Relaxed point defects in CdCrO4 (Cmcm)

Each is one defect in a periodic cell, named by the atoms that it adds and removes. Nearby atoms may have rearranged, and its site needn't be the most stable one. Unless it was free, the lattice is the bulk crystal's, which may come from another functional.

Cr in place of one Cd atom (Cd11Cr13O48, charge +3, atomic moments summing to 0.9 μB), loosely relaxed in r2SCAN:
72
Lattice="8.5176 -4.3486 0 0 8.6972 6.9633 0 -8.6972 6.9633" pbc="T T T"
O 7.245 -4.662 1.37
O 1.28 -0.304 1.361
Cr 2.779 -1.201 1.544
O 4.113 -0.213 1.632
O 5.852 -6.429 2.933
O 2.7 -2.068 2.89
O 0.014 2.113 3.061
Cd 0.016 -0.125 3.426
Cd 5.641 -0.003 3.445
Cd 2.81 -4.349 3.456
O 0.032 -2.293 3.845
O 5.725 -2.19 3.827
O 2.817 2.156 3.903
O 4.306 -4.091 5.108
O 7.064 -4.121 5.132
Cr 5.702 -3.15 5.135
O 4.101 -8.495 5.219
O 7.119 -8.462 5.206
O 1.376 -4.136 5.244
Cr 0.005 -3.173 5.204
O 1.462 0.216 5.163
O 4.217 0.245 5.186
Cr 2.823 1.185 5.202
Cr 0.003 5.757 5.248
Cr 2.769 -7.508 5.344
O 7.181 0.459 5.291
O 1.361 4.813 5.268
O 8.513 -6.577 6.509
O 5.7 -2.271 6.49
O 0.004 6.903 6.535
O 2.933 -6.554 6.618
O 2.802 2.062 6.562
O 5.616 -10.898 6.658
Cd 5.673 -8.616 6.921
Cd 2.925 -4.274 6.921
Cd 0.001 -0.008 6.944
Cd 5.594 -0.09 6.971
Cd 2.845 4.253 6.971
O 2.897 6.534 7.234
O 5.714 -6.426 7.33
O 5.589 2.188 7.281
O 8.513 -11.27 7.368
O 2.82 -2.095 7.401
O 0.004 2.213 7.382
Cr 8.515 -10.119 8.649
O 7.156 -9.176 8.623
O 1.337 -4.821 8.601
O 7.141 -0.23 8.649
Cr 5.747 3.142 8.555
Cr 5.695 -5.549 8.689
O 4.302 -4.607 8.705
O 7.058 -4.582 8.726
Cr 8.512 -1.193 8.687
O 1.398 4.096 8.687
O 4.414 4.13 8.674
Cr 2.817 -1.214 8.756
O 4.214 -0.275 8.784
O 1.455 -0.244 8.757
O 5.702 -6.519 9.989
O 8.486 -2.074 10.046
O 2.791 -2.174 10.065
Cd 2.876 -4.361 10.445
Cd 5.707 -0.018 10.437
Cd 8.503 -4.238 10.465
O 8.504 -6.469 10.84
O 5.826 -2.3 11.004
O 2.658 2.063 10.966
O 4.406 -4.153 12.258
Cr 5.74 -3.165 12.351
O 7.239 -4.062 12.539
O 1.271 0.296 12.533
Cr -0.001 -0.008 13.913

One interstitial Cd atom (Cd25Cr24O96, charge +2), relaxed in r2SCAN:
145
Lattice="11.3568 0 6.9633 11.3568 0 -6.9633 -2.8392 13.0457 0" pbc="T T T"
Cd 8.522 13.029 -6.951
O 11.366 2.21 -6.556
Cr 11.372 3.126 -5.225
O 9.997 4.085 -5.224
O 12.752 4.08 -5.223
Cr 8.521 7.502 -5.222
O 7.146 8.458 -5.222
O 9.896 8.459 -5.222
Cr 11.349 11.828 -5.221
O 7.058 12.799 -5.223
O 9.982 12.789 -5.222
O 11.365 2.209 -3.893
O 8.52 6.585 -3.891
O 14.215 6.576 -3.892
O 5.683 10.922 -3.891
O 11.35 10.917 -3.889
Cd 8.529 4.362 -3.51
Cd 14.189 4.359 -3.477
Cd 5.684 8.689 -3.489
Cd 11.354 8.685 -3.484
Cd 8.521 13.03 -3.494
Cd 14.102 12.974 -3.456
O 8.521 2.093 -3.063
O 14.224 2.127 -3.074
O 5.67 6.456 -3.063
O 11.384 6.458 -3.076
O 14.231 10.783 -3.112
O 2.858 10.823 -3.031
O 8.509 10.816 -3.04
O 4.217 0.251 -1.77
O 12.827 0.254 -1.769
O 18.523 0.254 -1.776
O 7.061 4.563 -1.773
O 9.995 4.578 -1.77
O 12.837 8.937 -1.755
Cr 14.215 9.884 -1.761
O 9.88 0.247 -1.711
O 7.165 0.254 -1.704
O 15.574 0.251 -1.71
Cr 2.845 1.218 -1.74
Cr 8.524 1.201 -1.733
Cr 14.201 1.217 -1.741
O 4.311 4.567 -1.735
O 12.742 4.582 -1.732
O 15.668 4.567 -1.745
O 18.418 4.563 -1.708
Cr 5.682 5.525 -1.746
Cr 11.373 5.544 -1.748
Cr 17.039 5.525 -1.732
O 1.479 8.935 -1.727
O 4.225 8.919 -1.739
O 7.138 8.925 -1.73
O 9.888 8.927 -1.736
O 15.583 8.92 -1.742
Cr 2.857 9.883 -1.718
Cr 8.513 9.879 -1.725
O 2.867 2.127 -0.407
O 14.182 2.13 -0.41
O 19.88 2.092 -0.416
O 8.533 2.19 -0.389
O 5.703 6.422 -0.4
O 0.027 6.458 -0.405
O 11.353 6.458 -0.415
O 17.026 6.454 -0.414
O 2.872 10.781 -0.367
O 8.511 10.783 -0.377
O 14.215 10.823 -0.448
Cd 8.53 4.529 -0.075
Cd 2.833 4.36 -0.004
Cd 14.216 4.364 -0.002
Cd 19.885 4.362 0.027
Cd 5.67 8.642 -0.01
Cd -0.002 8.686 0.004
Cd 11.382 8.693 -0.011
Cd 17.041 8.689 0.007
Cd 2.743 12.972 -0.023
Cd 8.621 12.972 -0.023
Cd 14.204 13.035 0.014
O 5.681 2.164 0.424
O 11.401 2.165 0.42
O 17.04 2.212 0.408
O 2.859 6.577 0.411
O 14.195 6.576 0.409
O 19.877 6.585 0.409
O 8.532 6.676 0.407
O -0.006 10.918 0.41
O 5.687 10.926 0.423
O 11.382 10.921 0.407
O 17.039 10.922 0.409
Cd 8.514 1.809 1.742
Cr 5.674 3.099 1.742
Cr 11.386 3.097 1.739
Cr 17.035 3.127 1.741
O 7.158 3.934 1.74
O 9.881 3.9 1.741
O 4.355 4.102 1.742
O 12.682 4.127 1.741
O 15.654 4.079 1.741
O 18.412 4.085 1.741
Cr 2.853 7.496 1.742
Cr 14.196 7.493 1.74
Cr 8.526 7.597 1.741
O 1.476 8.446 1.742
O 15.57 8.45 1.741
O 4.232 8.46 1.742
O 7.144 8.537 1.741
O 9.892 8.547 1.741
O 12.819 8.451 1.741
Cr 5.687 11.832 1.741
Cr 11.381 11.83 1.74
Cr 17.04 11.836 1.741
O 1.373 12.795 1.742
O 9.997 12.789 1.74
O 12.743 12.797 1.741
O 15.667 12.799 1.742
O 4.336 12.873 1.742
O 7.035 12.88 1.741
O 5.683 2.165 3.061
O 11.401 2.163 3.056
O 17.04 2.211 3.072
O 14.194 6.575 3.071
O 8.532 6.676 3.074
O 5.688 10.927 3.06
O 11.381 10.921 3.073
Cd 14.216 4.363 3.484
Cd 5.671 8.643 3.493
Cd 11.381 8.693 3.493
Cd 8.622 12.971 3.504
Cd 14.203 13.034 3.469
Cd 8.53 4.53 3.557
O 14.182 2.131 3.893
O 8.535 2.19 3.873
O 5.703 6.423 3.886
O 11.352 6.459 3.897
O 8.513 10.782 3.859
O 9.881 0.247 5.194
Cr 8.526 1.201 5.217
O 12.742 4.582 5.214
Cr 11.373 5.544 5.23
O 7.138 8.925 5.212
O 9.889 8.924 5.219
Cr 8.514 9.877 5.207
O 12.827 0.254 5.25
O 9.995 4.578 5.251
O 8.51 10.814 6.522

One Cd vacancy (Cd23Cr24O96, charge -2), loosely relaxed in r2SCAN:
143
Lattice="11.3568 0 6.9633 11.3568 0 -6.9633 -2.8392 13.0457 0" pbc="T T T"
O 11.362 2.318 -6.54
Cr 11.356 3.186 -5.227
O 9.966 4.157 -5.222
O 12.748 4.157 -5.213
Cr 8.513 7.472 -5.212
O 7.142 8.432 -5.213
O 9.888 8.427 -5.211
Cr 11.393 11.837 -5.183
O 6.929 12.826 -5.126
O 10.101 12.819 -5.116
O 11.351 2.253 -3.891
O 8.509 6.565 -3.873
O 14.204 6.576 -3.89
O 5.629 10.899 -3.865
O 11.408 10.899 -3.849
Cd 11.351 0.035 -3.588
Cd 5.677 -0.001 -3.482
Cd 8.535 4.333 -3.494
Cd 14.183 4.34 -3.491
Cd 5.675 8.713 -3.487
Cd 11.362 8.71 -3.49
O 8.513 2.118 -3.063
O 14.197 2.121 -3.065
O 5.68 6.48 -3.069
O 11.356 6.478 -3.061
O 2.834 10.8 -3.063
O 8.517 10.832 -3.056
O 14.203 10.796 -3.064
O 9.908 0.247 -1.753
O 12.8 0.25 -1.754
O 18.425 0.27 -1.754
Cr 2.877 1.204 -1.766
O 7.166 0.229 -1.731
O 15.543 0.231 -1.732
O 4.288 0.266 -1.748
Cr 8.531 1.194 -1.737
Cr 14.178 1.196 -1.738
O 4.311 4.608 -1.731
O 7.058 4.598 -1.746
O 9.983 4.6 -1.732
O 12.727 4.601 -1.731
O 15.65 4.599 -1.741
O 18.401 4.608 -1.728
Cr 5.685 5.56 -1.739
Cr 11.355 5.56 -1.731
Cr 17.026 5.561 -1.736
O 1.471 8.924 -1.736
O 4.216 8.919 -1.738
O 7.144 8.945 -1.74
O 9.891 8.943 -1.741
O 12.818 8.918 -1.737
O 15.563 8.919 -1.736
Cr 2.842 9.882 -1.736
Cr 8.518 9.907 -1.738
Cr 14.193 9.879 -1.736
O 2.826 2.112 -0.418
O 8.533 2.112 -0.402
O 14.177 2.114 -0.403
O 19.897 2.116 -0.433
O 0.009 6.49 -0.425
O 5.692 6.477 -0.408
O 11.354 6.477 -0.4
O 17.019 6.484 -0.411
O 2.851 10.8 -0.406
O 8.519 10.817 -0.401
O 14.186 10.799 -0.407
Cd 5.669 -0.001 0.004
Cd 11.356 -0.001 -0.001
Cd 17.044 -0.001 -0.004
Cd 2.813 4.301 0.002
Cd 8.518 4.332 0
Cd 14.196 4.335 0.001
Cd 19.9 4.302 -0.002
Cd -0.025 8.74 0.001
Cd 5.679 8.71 -0.002
Cd 11.358 8.712 -0.001
Cd 17.062 8.744 -0.003
O 5.689 2.246 0.407
O 11.356 2.227 0.4
O 17.024 2.244 0.405
O 2.856 6.56 0.41
O 8.521 6.567 0.398
O 14.183 6.567 0.406
O 19.866 6.553 0.424
O -0.018 10.925 0.434
O 5.697 10.93 0.402
O 11.342 10.932 0.401
O 17.051 10.933 0.419
Cr 11.357 3.137 1.737
Cr 5.682 3.166 1.735
Cr 17.032 3.161 1.735
O 4.312 4.126 1.735
O 7.058 4.127 1.735
O 9.984 4.1 1.74
O 12.731 4.099 1.739
O 15.659 4.124 1.736
O 18.404 4.119 1.736
Cr 2.849 7.484 1.735
Cr 8.52 7.483 1.73
Cr 14.191 7.484 1.738
O 1.474 8.436 1.728
O 4.225 8.446 1.74
O 7.148 8.443 1.73
O 9.892 8.443 1.731
O 12.817 8.446 1.745
O 15.564 8.436 1.73
Cr 5.696 11.849 1.738
Cr 11.343 11.851 1.735
O 4.331 12.814 1.731
O 12.708 12.816 1.73
O 15.583 12.776 1.748
Cr 16.996 11.84 1.768
O 1.447 12.776 1.754
O 7.074 12.794 1.752
O 9.966 12.797 1.752
O 5.672 2.249 3.063
O 11.358 2.211 3.055
O 17.04 2.243 3.063
O 8.519 6.565 3.06
O 14.196 6.564 3.068
O 5.678 10.924 3.064
O 11.362 10.927 3.062
Cd 5.678 0 3.481
Cd 8.514 4.333 3.489
Cd 14.2 4.331 3.486
Cd 5.693 8.704 3.49
Cd 11.34 8.71 3.493
Cd 8.525 13.009 3.587
O 8.467 2.144 3.85
O 14.245 2.145 3.866
O 5.672 6.469 3.89
O 11.366 6.478 3.871
O 8.526 10.789 3.882
O 9.771 0.22 5.111
O 12.942 0.22 5.129
Cr 8.482 1.206 5.183
O 9.987 4.616 5.21
O 12.733 4.611 5.211
Cr 11.362 5.571 5.21
O 7.127 8.89 5.212
O 9.91 8.887 5.22
Cr 8.52 9.86 5.221
O 8.516 10.734 6.529
